Relaxed structures: Fm-3m TaC(100) on P-3m1 BaMg2As2(10-11)

8 cells of TaC(100) on 2 of BaMg2As2(10-11), with [001] along [1-210]; the film is strained by +0.3% and −3.0% in the plane and +0.5% along its normal. The learned potential PET-MAD placed the film on the substrate, for up to three pairs of terminations. DFT then relaxed up to 6 Å on each side of the interface, with the rest of the substrate held and the rest of the film rigid, and the same atoms of each slab alone.

The interface (28 As, 14 Ba, 48 C, 28 Mg and 48 Ta atoms), relaxed in r2SCAN+rVV10:
166
Lattice="4.468 0 0 0 17.2866 0 0 0 50.4" pbc="T T F"
Mg 4.466 3.123 7.266
Mg 2.232 11.767 7.266
As 2.233 4.406 7.659
As 4.467 13.049 7.659
Ba 4.466 6.921 7.789
Ba 2.232 15.564 7.789
As 4.466 0.687 8.128
As 2.232 9.33 8.128
Mg 2.233 1.92 8.98
Mg 4.467 10.563 8.98
Mg 2.233 4.846 10.327
Mg 4.468 13.49 10.327
As 4.466 6.15 11.091
As 2.232 14.793 11.091
Ba 2.232 8.617 11.358
Ba 4.466 17.26 11.358
As 2.233 2.455 11.592
As 4.467 11.098 11.592
Mg 0 3.744 12.345
Mg 2.234 12.387 12.345
Mg 0 6.596 13.802
Mg 2.234 15.239 13.802
As 2.234 7.887 14.598
As 0 16.53 14.598
Ba 2.234 1.714 14.803
Ba 0 10.357 14.803
As 0 4.185 15.009
As 2.234 12.828 15.009
Mg 2.234 5.476 15.805
Mg 0 14.12 15.805
Mg 2.234 8.328 17.262
Mg 0 16.971 17.262
As 2.234 0.976 18.058
As 0 9.619 18.058
Ba 0 3.446 18.263
Ba 2.234 12.09 18.263
As 2.234 5.917 18.469
As 0 14.561 18.469
Mg 0 7.209 19.265
Mg 2.234 15.852 19.265
Mg 2.234 1.417 20.722
Mg 0 10.06 20.722
As 0 2.708 21.518
As 2.234 11.351 21.518
Ba 2.234 5.179 21.723
Ba 0 13.822 21.723
As 0 7.649 21.929
As 2.234 16.293 21.929
Mg 0 0.298 22.725
Mg 2.234 8.941 22.725
Mg 0 3.149 24.182
Mg 2.234 11.792 24.182
As 0 13.097 24.915
As 2.234 4.438 25.003
Ba 2.233 15.578 25.132
Ba 4.468 6.89 25.276
As 4.467 0.73 25.401
As 2.234 9.373 25.41
Mg 2.233 2.005 26.147
Mg 0 10.694 26.154
Mg 4.467 13.623 27.515
Mg 2.233 4.866 27.719
As 2.233 14.947 28.341
As 4.467 6.022 28.679
Ba 2.233 8.76 28.747
Ba 0 17.178 28.696
As 2.232 2.35 28.801
As 4.467 11.238 28.786
Mg 4.466 3.445 29.379
Mg 2.233 12.646 29.42
C 4.463 2.636 31.712
C 2.228 9.1 31.746
C 2.228 13.361 31.707
C 2.228 0.434 31.776
Ta 2.229 2.61 31.846
C 2.228 4.806 31.813
C 4.463 15.583 31.754
C 4.462 6.966 31.878
C 4.462 11.252 31.948
Ta 2.228 15.553 31.915
Ta 4.463 0.446 32.018
Ta 4.462 4.86 31.958
Ta 2.228 6.947 32.027
Ta 4.462 9.111 32.037
Ta 2.228 11.22 32.046
Ta 4.463 13.398 31.996
C 2.228 2.612 34.029
C 2.228 15.585 34.036
Ta 2.229 0.465 34.113
C 4.463 0.456 34.065
Ta 4.463 2.636 34.089
Ta 2.227 4.751 34.126
C 4.462 4.781 34.078
C 2.228 6.928 34.094
C 4.462 9.095 34.1
C 2.228 11.256 34.118
C 4.462 13.417 34.065
Ta 4.463 15.566 34.121
Ta 4.463 6.941 34.166
Ta 2.227 9.091 34.192
Ta 4.463 11.258 34.182
Ta 2.228 13.422 34.154
Ta 4.461 0.455 36.278
Ta 2.228 2.612 36.283
C 4.462 2.612 36.344
Ta 4.464 4.771 36.297
Ta 2.226 6.934 36.304
Ta 4.464 9.099 36.319
Ta 2.227 11.259 36.32
Ta 4.461 13.424 36.296
Ta 2.229 15.574 36.273
C 2.228 0.451 36.35
C 2.228 4.771 36.359
C 4.462 6.932 36.384
C 2.228 9.097 36.386
C 4.462 11.262 36.395
C 2.228 13.419 36.365
C 4.462 15.583 36.356
Ta 2.228 0.453 38.577
C 4.462 0.453 38.577
C 2.228 2.614 38.577
Ta 4.462 2.614 38.577
Ta 2.228 4.775 38.577
C 4.462 4.775 38.577
C 2.228 6.936 38.577
Ta 4.462 6.936 38.577
Ta 2.228 9.096 38.577
C 4.462 9.096 38.577
C 2.228 11.257 38.577
Ta 4.462 11.257 38.577
Ta 2.228 13.418 38.577
C 4.462 13.418 38.577
C 2.228 15.579 38.577
Ta 4.462 15.579 38.577
C 2.225 0.452 40.833
Ta 4.461 0.453 40.755
Ta 2.227 2.613 40.755
C 4.459 2.613 40.833
C 2.225 4.774 40.833
Ta 4.461 4.774 40.755
Ta 2.227 6.935 40.755
C 4.459 6.935 40.833
C 2.225 9.096 40.833
Ta 4.461 9.096 40.755
Ta 2.227 11.257 40.755
C 4.459 11.256 40.833
C 2.225 13.417 40.833
Ta 4.461 13.418 40.755
Ta 2.227 15.578 40.755
C 4.459 15.578 40.833
Ta 2.231 0.455 42.899
Ta 4.465 2.616 42.899
Ta 2.231 4.777 42.899
Ta 4.465 6.937 42.899
Ta 2.231 9.098 42.899
Ta 4.465 11.259 42.899
Ta 2.231 13.42 42.899
Ta 4.465 15.581 42.899
C 4.465 0.454 43.136
C 2.231 2.615 43.136
C 4.465 4.776 43.136
C 2.231 6.936 43.136
C 4.465 9.097 43.136
C 2.231 11.258 43.136
C 4.465 13.419 43.136
C 2.231 15.58 43.136

The strained slab of Fm-3m TaC(100) alone (48 C and 48 Ta atoms), relaxed in r2SCAN+rVV10:
96
Lattice="4.468 0 0 0 17.2866 0 0 0 25.6" pbc="T T F"
C 2.228 0.442 7.13
C 4.462 2.603 7.13
C 2.228 4.764 7.13
C 4.462 6.925 7.13
C 2.228 9.086 7.13
C 4.462 11.246 7.13
C 2.228 13.407 7.13
C 4.462 15.568 7.13
Ta 4.462 0.443 7.338
Ta 2.228 2.603 7.338
Ta 4.462 4.764 7.338
Ta 2.228 6.925 7.338
Ta 4.462 9.086 7.338
Ta 2.228 11.247 7.338
Ta 4.462 13.407 7.338
Ta 2.228 15.568 7.338
C 4.461 0.442 9.409
C 2.227 2.603 9.409
C 4.461 4.764 9.409
C 2.227 6.925 9.409
C 4.461 9.086 9.409
C 2.227 11.246 9.409
C 4.461 13.407 9.409
C 2.227 15.568 9.409
Ta 2.227 0.442 9.497
Ta 4.461 2.603 9.497
Ta 2.227 4.764 9.497
Ta 4.461 6.925 9.497
Ta 2.227 9.086 9.497
Ta 4.461 11.246 9.497
Ta 2.227 13.407 9.497
Ta 4.461 15.568 9.497
Ta 4.463 0.443 11.641
Ta 2.229 2.604 11.641
Ta 4.463 4.765 11.641
Ta 2.229 6.926 11.641
Ta 4.463 9.086 11.641
Ta 2.229 11.247 11.641
Ta 4.463 13.408 11.641
Ta 2.229 15.569 11.641
C 2.229 0.443 11.709
C 4.463 2.604 11.709
C 2.229 4.765 11.709
C 4.463 6.926 11.709
C 2.229 9.086 11.709
C 4.463 11.247 11.709
C 2.229 13.408 11.709
C 4.463 15.569 11.709
Ta 2.228 0.443 13.917
C 4.462 0.443 13.917
C 2.228 2.603 13.917
Ta 4.462 2.603 13.917
Ta 2.228 4.764 13.917
C 4.462 4.764 13.917
C 2.228 6.925 13.917
Ta 4.462 6.925 13.917
Ta 2.228 9.086 13.917
C 4.462 9.086 13.917
C 2.228 11.247 13.917
Ta 4.462 11.247 13.917
Ta 2.228 13.408 13.917
C 4.462 13.408 13.917
C 2.228 15.568 13.917
Ta 4.462 15.568 13.917
Ta 4.461 0.442 16.095
Ta 2.227 2.603 16.095
Ta 4.461 4.764 16.095
Ta 2.227 6.925 16.095
Ta 4.461 9.085 16.095
Ta 2.227 11.246 16.095
Ta 4.461 13.407 16.095
Ta 2.227 15.568 16.095
C 2.225 0.442 16.174
C 4.459 2.603 16.174
C 2.225 4.763 16.174
C 4.459 6.924 16.174
C 2.225 9.085 16.174
C 4.459 11.246 16.174
C 2.225 13.407 16.174
C 4.459 15.568 16.174
Ta 2.231 0.444 18.24
Ta 4.465 2.605 18.24
Ta 2.231 4.766 18.24
Ta 4.465 6.927 18.24
Ta 2.231 9.088 18.24
Ta 4.465 11.248 18.24
Ta 2.231 13.409 18.24
Ta 4.465 15.57 18.24
C 4.465 0.443 18.477
C 2.231 2.604 18.477
C 4.465 4.765 18.477
C 2.231 6.926 18.477
C 4.465 9.086 18.477
C 2.231 11.247 18.477
C 4.465 13.408 18.477
C 2.231 15.569 18.477
